Relaxed structures from a DFT study of the D023 Al3Zr(114) / 7.7 Cl atoms per nm² / D023 Al3Zr(114) junction

They can include metastable forms and reference structures, such as a clean host or a free molecule. Learned potentials proposed many of the starting structures, and made any amorphous part.

One of the parted halves (Al60Cl3Zr20), relaxed in r2SCAN with the first 32 atoms held:
83
Lattice="10.6865 0 0 2.9968 10.9143 0 0 0 39" pbc="T T F"
Zr 3.944 4.786 6.5
Zr 5.442 10.243 6.5
Al 5.217 0.035 6.559
Zr 7.989 0.741 6.619
Al 10.935 1.399 6.559
Al 3.1 2.083 6.564
Al 5.966 2.763 6.559
Al 8.832 3.443 6.555
Al 11.684 4.128 6.559
Al 6.716 5.492 6.559
Zr 9.487 6.198 6.619
Al 12.433 6.856 6.559
Al 4.599 7.54 6.564
Al 7.465 8.22 6.559
Al 10.331 8.901 6.555
Al 13.183 9.585 6.559
Al 9.581 0.303 8.919
Al 1.747 0.987 8.924
Zr 4.693 1.646 8.865
Al 7.465 2.352 8.924
Al 2.496 3.716 8.924
Al 5.348 4.4 8.929
Al 8.214 5.08 8.924
Al 11.08 5.761 8.919
Al 3.245 6.445 8.924
Zr 6.191 7.103 8.865
Al 8.963 7.809 8.924
Al 3.994 9.173 8.924
Al 6.846 9.857 8.929
Al 9.712 10.538 8.924
Zr 10.237 3.058 8.983
Zr 11.735 8.515 8.983
Zr 6.961 3.962 11.209
Zr 8.462 9.417 11.201
Al 3.248 0.581 11.287
Al 6.091 1.266 11.285
Al 8.982 1.934 11.283
Al 1.165 2.62 11.289
Al 3.996 3.297 11.288
Al 9.733 4.668 11.293
Al 4.747 6.033 11.291
Al 7.592 6.722 11.3
Al 10.48 7.39 11.293
Al 2.654 8.078 11.286
Al 5.486 8.755 11.276
Al 11.235 10.121 11.287
Zr 1.805 5.378 11.395
Zr 3.306 10.837 11.385
Al 4.752 0.124 13.587
Zr 7.698 0.801 13.566
Al 5.52 2.916 13.602
Al 8.365 3.56 13.615
Al 6.256 5.6 13.607
Zr 9.222 6.276 13.626
Al 6.98 8.369 13.567
Al 9.885 9.022 13.611
Al 10.494 1.512 13.687
Al 11.236 4.24 13.679
Al 3.402 4.961 13.714
Al 12.006 6.973 13.724
Al 12.738 9.723 13.701
Al 4.885 10.424 13.698
Zr 2.594 2.255 13.792
Zr 4.088 7.712 13.756
Al 8.426 7.998 15.798
Al 4.499 1.628 15.893
Al 7.072 2.477 15.906
Zr 9.921 3.12 15.873
Al 7.765 5.126 15.914
Al 9.274 10.573 15.921
Al 5.894 7.098 15.957
Zr 11.403 8.572 15.952
Al 1.228 1.094 16.12
Zr 4.809 4.478 16.103
Al 2.817 6.558 16.081
Zr 6.275 9.953 16.079
Al 9.162 0.386 16.186
Al 10.706 5.776 16.22
Al 3.457 9.314 16.245
Al 1.973 3.862 16.28
Cl 10.507 7.232 18.058
Cl 5.041 9.033 18.148
Cl 3.498 3.629 18.161

One of the parted halves (Al63Cl6Zr21), relaxed in r2SCAN with the first 32 atoms held:
90
Lattice="10.6865 0 0 2.9968 10.9143 0 0 0 39" pbc="T T F"
Zr 7.479 1.495 28.599
Zr 8.978 6.952 28.599
Zr 1.936 0.083 28.718
Al 4.708 0.789 28.659
Al 10.425 2.153 28.659
Al 2.591 2.837 28.654
Al 5.457 3.517 28.659
Al 8.323 4.197 28.664
Al 11.175 4.881 28.659
Zr 3.434 5.54 28.718
Al 6.206 6.246 28.659
Al 11.924 7.61 28.659
Al 4.089 8.294 28.654
Al 6.955 8.974 28.659
Al 9.821 9.655 28.664
Al 12.673 10.339 28.659
Al 0.343 0.52 31.019
Al 3.209 1.2 31.024
Al 6.075 1.88 31.028
Al 8.927 2.564 31.024
Al 3.958 3.929 31.024
Zr 6.73 4.635 30.964
Al 9.676 5.293 31.024
Al 1.842 5.977 31.019
Al 4.708 6.657 31.024
Al 7.573 7.337 31.028
Al 10.425 8.021 31.024
Al 5.457 9.386 31.024
Zr 8.229 10.092 30.964
Al 11.175 10.75 31.024
Zr 1.186 3.223 31.083
Zr 2.685 8.68 31.083
Cl 11.143 2.657 17.667
Cl 3.539 4.445 17.759
Cl 3.313 0.711 18.055
Cl 8.787 7.042 18.698
Cl 6.71 1.895 18.81
Al 1.565 4.248 19.111
Cl 3.461 10.174 19.108
Al 1.435 1.388 19.313
Zr 4.373 2.624 19.341
Al 10.816 6.434 19.336
Al 9.95 2.251 21.366
Al 11.53 7.842 21.409
Zr 3.599 8.521 21.429
Zr 7.059 1.642 21.462
Al 7.94 4.327 21.493
Al 10.672 4.88 21.512
Al 3.087 5.667 21.47
Zr 8.725 7.023 21.535
Al 9.393 9.776 21.478
Al 12.112 10.5 21.478
Zr 2.082 2.929 21.56
Al 4.314 0.969 21.73
Al 5.774 6.411 21.655
Al 6.563 9.044 21.697
Al 1.775 0.141 21.814
Al 5.01 3.67 21.826
Zr 10.503 0.644 23.841
Al 8.485 2.7 23.832
Zr 12.009 6.119 23.815
Al 10.002 8.166 23.835
Al 11.281 3.362 23.884
Al 9.231 5.421 23.873
Al 4.251 6.796 23.931
Al 7.147 7.46 23.934
Al 12.833 8.828 23.865
Al 10.711 10.89 23.858
Al 2.756 1.368 24.027
Al 5.652 2.01 23.972
Al 3.465 4.071 24
Zr 6.455 4.729 24.038
Al 4.986 9.457 24.009
Zr 7.941 10.175 24.043
Zr 9.728 3.811 26.195
Zr 11.235 9.262 26.186
Al 6.234 0.37 26.294
Al 9.082 1.053 26.294
Al 1.222 1.738 26.311
Al 6.981 3.096 26.291
Al 1.978 4.475 26.301
Al 4.826 5.159 26.288
Al 7.732 5.832 26.297
Al 10.597 6.507 26.292
Al 2.733 7.192 26.289
Al 8.484 8.552 26.292
Al 3.483 9.932 26.301
Al 6.333 10.609 26.305
Zr 4.207 2.392 26.38
Zr 5.707 7.85 26.372

One of the parted halves (Al63Cl4Zr20), relaxed in r2SCAN with the first 32 atoms held:
87
Lattice="10.6865 0 0 2.9968 10.9143 0 0 0 39" pbc="T T F"
Zr 3.944 4.786 6.5
Zr 5.442 10.243 6.5
Al 5.217 0.035 6.559
Zr 7.989 0.741 6.619
Al 10.935 1.399 6.559
Al 3.1 2.083 6.564
Al 5.966 2.763 6.559
Al 8.832 3.443 6.555
Al 11.684 4.128 6.559
Al 6.716 5.492 6.559
Zr 9.487 6.198 6.619
Al 12.433 6.856 6.559
Al 4.599 7.54 6.564
Al 7.465 8.22 6.559
Al 10.331 8.901 6.555
Al 13.183 9.585 6.559
Al 9.581 0.303 8.919
Al 1.747 0.987 8.924
Zr 4.693 1.646 8.865
Al 7.465 2.352 8.924
Al 2.496 3.716 8.924
Al 5.348 4.4 8.929
Al 8.214 5.08 8.924
Al 11.08 5.761 8.919
Al 3.245 6.445 8.924
Zr 6.191 7.103 8.865
Al 8.963 7.809 8.924
Al 3.994 9.173 8.924
Al 6.846 9.857 8.929
Al 9.712 10.538 8.924
Zr 10.237 3.058 8.983
Zr 11.735 8.515 8.983
Zr 6.962 3.963 11.201
Zr 8.458 9.414 11.21
Al 3.25 0.582 11.284
Al 6.096 1.261 11.296
Al 8.979 1.929 11.284
Al 1.156 2.615 11.281
Al 3.994 3.299 11.269
Al 9.73 4.666 11.276
Al 4.751 6.035 11.28
Al 7.577 6.725 11.285
Al 10.489 7.4 11.291
Al 2.651 8.076 11.297
Al 5.493 8.754 11.285
Al 11.233 10.118 11.301
Zr 1.805 5.375 11.397
Zr 3.305 10.83 11.395
Al 4.762 0.133 13.609
Zr 7.72 0.82 13.625
Al 5.493 2.91 13.561
Al 8.391 3.569 13.604
Al 6.231 5.585 13.614
Zr 9.188 6.277 13.561
Al 6.998 8.383 13.615
Al 9.879 9.02 13.626
Al 10.481 1.514 13.686
Al 11.214 4.252 13.667
Al 3.396 4.945 13.693
Al 11.987 6.945 13.732
Al 12.714 9.675 13.691
Al 4.915 10.39 13.703
Zr 2.587 2.228 13.753
Zr 4.08 7.7 13.787
Al 7.008 2.572 15.799
Al 4.566 1.655 15.925
Al 7.753 5.142 15.904
Al 8.5 7.974 15.875
Al 9.292 10.558 15.919
Al 1.172 0.994 15.979
Zr 9.897 3.099 15.962
Al 1.952 3.952 15.981
Al 5.94 7.137 15.958
Zr 11.401 8.53 16.007
Zr 4.807 4.487 16.108
Al 10.478 5.833 16.115
Al 2.861 6.573 16.131
Zr 6.318 10.033 16.137
Al 9.176 0.303 16.193
Al 3.488 9.308 16.225
Al 2.693 2.053 17.756
Cl 8.979 1.75 18.058
Cl 4.922 9.002 18.135
Al 11.878 6.527 18.185
Al 2.793 4.575 18.471
Cl 5.009 4.782 18.784
Cl 11.323 8.523 18.896

One of the parted halves (Al60Cl5Zr21), relaxed in r2SCAN with the first 32 atoms held:
86
Lattice="10.6865 0 0 2.9968 10.9143 0 0 0 39" pbc="T T F"
Zr 7.479 1.495 28.599
Zr 8.978 6.952 28.599
Zr 1.936 0.083 28.718
Al 4.708 0.789 28.659
Al 10.425 2.153 28.659
Al 2.591 2.837 28.654
Al 5.457 3.517 28.659
Al 8.323 4.197 28.664
Al 11.175 4.881 28.659
Zr 3.434 5.54 28.718
Al 6.206 6.246 28.659
Al 11.924 7.61 28.659
Al 4.089 8.294 28.654
Al 6.955 8.974 28.659
Al 9.821 9.655 28.664
Al 12.673 10.339 28.659
Al 0.343 0.52 31.019
Al 3.209 1.2 31.024
Al 6.075 1.88 31.028
Al 8.927 2.564 31.024
Al 3.958 3.929 31.024
Zr 6.73 4.635 30.964
Al 9.676 5.293 31.024
Al 1.842 5.977 31.019
Al 4.708 6.657 31.024
Al 7.573 7.337 31.028
Al 10.425 8.021 31.024
Al 5.457 9.386 31.024
Zr 8.229 10.092 30.964
Al 11.175 10.75 31.024
Zr 1.186 3.223 31.083
Zr 2.685 8.68 31.083
Cl 7.032 10.697 18.352
Cl 6.984 1.93 18.845
Cl 2.453 3.103 18.823
Zr 4.571 1.894 19.278
Cl 2.857 9.93 19.439
Cl 7.674 5.639 19.595
Al 12.131 10.453 21.297
Al 9.961 2.349 21.397
Zr 2.144 2.972 21.449
Al 10.78 4.99 21.429
Al 11.446 7.696 21.436
Al 9.443 9.703 21.441
Zr 7.119 1.583 21.538
Al 8.005 4.245 21.48
Zr 3.542 8.487 21.512
Al 3.017 5.699 21.575
Zr 8.663 7.003 21.626
Al 1.771 0.138 21.705
Al 4.997 3.644 21.708
Al 6.527 9.038 21.659
Al 4.315 0.953 21.806
Al 5.639 6.481 21.805
Zr 10.502 0.648 23.768
Al 11.297 3.371 23.842
Al 9.25 5.381 23.845
Al 8.481 2.661 23.873
Zr 11.997 6.112 23.905
Al 9.991 8.139 23.88
Al 12.777 8.834 23.867
Al 10.719 10.871 23.881
Al 2.734 1.375 24.002
Al 5.644 2.015 23.969
Al 3.481 4.045 23.95
Zr 6.463 4.728 23.965
Al 4.188 6.805 24.022
Al 7.131 7.469 23.965
Al 4.982 9.469 23.989
Zr 7.951 10.161 24.021
Zr 9.729 3.81 26.194
Zr 11.233 9.268 26.196
Al 6.235 0.376 26.29
Al 9.082 1.054 26.276
Al 1.225 1.738 26.299
Al 6.978 3.097 26.283
Al 1.989 4.464 26.301
Al 4.827 5.152 26.276
Al 7.726 5.825 26.291
Al 10.584 6.507 26.318
Al 2.724 7.195 26.317
Al 8.477 8.558 26.3
Al 3.484 9.935 26.295
Al 6.329 10.611 26.295
Zr 4.202 2.387 26.373
Zr 5.704 7.849 26.382

One of the parted halves (Al60Cl2Zr20), relaxed in r2SCAN with the first 32 atoms held:
82
Lattice="10.6865 0 0 2.9968 10.9143 0 0 0 39" pbc="T T F"
Zr 3.944 4.786 6.5
Zr 5.442 10.243 6.5
Al 5.217 0.035 6.559
Zr 7.989 0.741 6.619
Al 10.935 1.399 6.559
Al 3.1 2.083 6.564
Al 5.966 2.763 6.559
Al 8.832 3.443 6.555
Al 11.684 4.128 6.559
Al 6.716 5.492 6.559
Zr 9.487 6.198 6.619
Al 12.433 6.856 6.559
Al 4.599 7.54 6.564
Al 7.465 8.22 6.559
Al 10.331 8.901 6.555
Al 13.183 9.585 6.559
Al 9.581 0.303 8.919
Al 1.747 0.987 8.924
Zr 4.693 1.646 8.865
Al 7.465 2.352 8.924
Al 2.496 3.716 8.924
Al 5.348 4.4 8.929
Al 8.214 5.08 8.924
Al 11.08 5.761 8.919
Al 3.245 6.445 8.924
Zr 6.191 7.103 8.865
Al 8.963 7.809 8.924
Al 3.994 9.173 8.924
Al 6.846 9.857 8.929
Al 9.712 10.538 8.924
Zr 10.237 3.058 8.983
Zr 11.735 8.515 8.983
Zr 6.959 3.955 11.208
Zr 8.457 9.412 11.208
Al 3.25 0.579 11.295
Al 6.086 1.26 11.288
Al 8.983 1.932 11.284
Al 1.169 2.609 11.286
Al 3.993 3.3 11.292
Al 9.732 4.667 11.282
Al 4.748 6.036 11.295
Al 7.585 6.717 11.288
Al 10.482 7.389 11.284
Al 2.668 8.066 11.286
Al 5.491 8.757 11.292
Al 11.23 10.124 11.282
Zr 1.805 5.37 11.392
Zr 3.304 10.827 11.392
Al 4.759 0.132 13.609
Zr 7.71 0.83 13.563
Al 5.515 2.916 13.59
Al 8.373 3.581 13.612
Al 6.258 5.589 13.609
Zr 9.208 6.287 13.563
Al 7.013 8.373 13.59
Al 9.871 9.038 13.612
Al 10.487 1.503 13.694
Al 11.247 4.247 13.698
Al 3.385 4.912 13.716
Al 11.985 6.96 13.693
Al 12.746 9.704 13.697
Al 4.883 10.369 13.715
Zr 2.581 2.193 13.789
Zr 4.079 7.65 13.789
Al 4.538 1.743 15.899
Al 7.08 2.542 15.904
Zr 9.924 3.133 15.88
Al 7.822 5.166 15.914
Al 6.035 7.2 15.899
Al 8.578 7.999 15.904
Zr 11.422 8.591 15.879
Al 9.321 10.623 15.914
Al 1.993 3.858 16.124
Zr 4.82 4.593 16.109
Al 3.491 9.315 16.123
Zr 6.318 10.05 16.109
Al 9.183 0.408 16.189
Al 10.681 5.865 16.189
Al 1.213 1.116 16.262
Al 2.712 6.574 16.262
Cl 2.656 0.524 18.172
Cl 4.155 5.986 18.171

One of the parted halves (Al63Cl7Zr21), relaxed in r2SCAN with the first 32 atoms held:
91
Lattice="10.6865 0 0 2.9968 10.9143 0 0 0 39" pbc="T T F"
Zr 7.479 1.495 28.599
Zr 8.978 6.952 28.599
Zr 1.936 0.083 28.718
Al 4.708 0.789 28.659
Al 10.425 2.153 28.659
Al 2.591 2.837 28.654
Al 5.457 3.517 28.659
Al 8.323 4.197 28.664
Al 11.175 4.881 28.659
Zr 3.434 5.54 28.718
Al 6.206 6.246 28.659
Al 11.924 7.61 28.659
Al 4.089 8.294 28.654
Al 6.955 8.974 28.659
Al 9.821 9.655 28.664
Al 12.673 10.339 28.659
Al 0.343 0.52 31.019
Al 3.209 1.2 31.024
Al 6.075 1.88 31.028
Al 8.927 2.564 31.024
Al 3.958 3.929 31.024
Zr 6.73 4.635 30.964
Al 9.676 5.293 31.024
Al 1.842 5.977 31.019
Al 4.708 6.657 31.024
Al 7.573 7.337 31.028
Al 10.425 8.021 31.024
Al 5.457 9.386 31.024
Zr 8.229 10.092 30.964
Al 11.175 10.75 31.024
Zr 1.186 3.223 31.083
Zr 2.685 8.68 31.083
Cl 11.581 7.926 17.531
Cl 11.118 2.663 17.685
Cl 3.505 4.469 17.802
Cl 3.292 0.725 18.054
Cl 6.7 1.928 18.817
Cl 8.599 6.749 18.828
Al 10.833 6.612 19.035
Al 1.515 4.264 19.131
Cl 3.441 10.195 19.147
Al 1.42 1.404 19.319
Zr 4.355 2.631 19.328
Al 9.959 2.275 21.355
Al 10.742 4.961 21.422
Al 3.042 5.692 21.439
Al 11.535 7.779 21.397
Zr 3.598 8.524 21.439
Al 9.389 9.766 21.44
Zr 7.072 1.641 21.465
Al 7.996 4.312 21.514
Zr 8.712 7.018 21.533
Al 12.104 10.479 21.454
Zr 2.08 2.932 21.575
Al 4.319 0.974 21.73
Al 5.742 6.425 21.681
Al 6.569 9.045 21.683
Al 1.784 0.143 21.808
Al 4.997 3.68 21.821
Zr 10.5 0.64 23.83
Al 8.483 2.69 23.844
Zr 12.003 6.113 23.823
Al 10.003 8.166 23.829
Al 11.27 3.366 23.877
Al 9.238 5.424 23.875
Al 4.237 6.795 23.938
Al 7.141 7.465 23.937
Al 12.82 8.826 23.86
Al 10.711 10.887 23.852
Al 2.755 1.368 24.026
Al 5.653 2.011 23.968
Al 3.461 4.072 23.999
Zr 6.463 4.731 24.029
Al 4.986 9.455 24.005
Zr 7.943 10.175 24.041
Zr 9.728 3.81 26.201
Zr 11.234 9.263 26.186
Al 6.235 0.371 26.292
Al 9.083 1.052 26.291
Al 1.22 1.739 26.308
Al 6.981 3.098 26.288
Al 1.977 4.474 26.303
Al 4.826 5.16 26.284
Al 7.733 5.832 26.293
Al 10.593 6.507 26.294
Al 2.734 7.196 26.291
Al 8.483 8.551 26.289
Al 3.484 9.931 26.299
Al 6.331 10.609 26.303
Zr 4.207 2.392 26.379
Zr 5.706 7.851 26.374
